Crystal record: Pt4AgPdPb2 (I4/mmm)

This crystal was built from Pt2PdGe (C2/m; itself a constructed crystal) by replacing 50% of the Pd by Ag in an ordered pattern, then replacing Ge by Pb.

How was it computed?
PBEsol: plane-wave DFT (our DFT code), gave the structure
HSE06: hybrid DFT (our DFT code), relaxed for itself
HSE12s+SOC: hybrid DFT (our DFT code), relaxed for itself
PET-OMAD-S: machine-learned potential, relaxed for itself

Computing times, on virtual CPUs of a shared AMD EPYC server
Method | k-points | One run
PBEsol (our DFT code) | 9×9×9 | 65 s on 1 CPU
OFR2 (VASP) | 9×9×9 | not given
r2SCAN (GPAW) | 9×9×9 | not given
HSE06 (our DFT code) | 7×7×7 | 59 s on 8 CPUs
HSE12s+SOC (our DFT code) | 7×7×7 | 16 min on 16 CPUs
PET-OMAD-S | n/a | under 1 s on 1 CPU
PBEsol+DMFT (w2dynamics) | 8×8×8 | not given
One run is the wall time to compute the 8-atom cell from scratch, at fixed geometry with those k-points, plus any analysis of its bands, orbitals and charges, which differs between methods. DMFT's k-points and times are for primitive cells, which can have fewer atoms, and one run covers its bands and all the iterations of its loop.

HSE06 tends to make a metal's bands too wide and its moments too large, so a GGA is often nearer to measurement. HSE12s+SOC tends to make a metal's bands too wide and its moments too large, so a GGA is often nearer to measurement. HSE12s is a refit of the screened hybrid HSE06, with more exact exchange of half the range. The density of states is a broadened average over interpolated bands, and can be 20% or more from the value at the Fermi level itself.

Where are the atoms?
Tetragonal, I4/mmm (No. 139), with a = 5.792 Å, c = 8.116 Å
Pb 4c (0, 1/2, 0)
Pd 2a (0, 0, 0)
Ag 2b (0, 0, 1/2)
Pt 8f (1/4, 1/4, 1/4)

What does the calculation predict?
Property | Method and value
Formation energy (eV/atom) | PBEsol gives −0.079, HSE06 gives −0.230, PET-OMAD-S gives −0.093
Volume per atom (Å³) | PBEsol gives 17.01, HSE06 gives 17.23, HSE12s+SOC gives 17.09, PET-OMAD-S gives 17.03
Bulk modulus (GPa) | PET-OMAD-S gives 161
Density of states at E_F (states/eV per atom) | PBEsol gives 0.48, HSE06 gives 0.35, HSE12s+SOC gives 0.35

It has no band gap in PBEsol. It has none in HSE06 or HSE12s+SOC either. Dynamical mean-field theory (PBEsol+DMFT in w2dynamics; U = 5.1 eV and J = 0.7 eV on Pd d) describes the paramagnet at 600 K. Such results depend on U and J. The paramagnet is a Fermi liquid. It has a mass enhancement of 1.0 and no large unscreened d moment.

What is known of its stability?
At 0 K, PET-OMAD-S finds no imaginary vibration in a supercell of 64 atoms.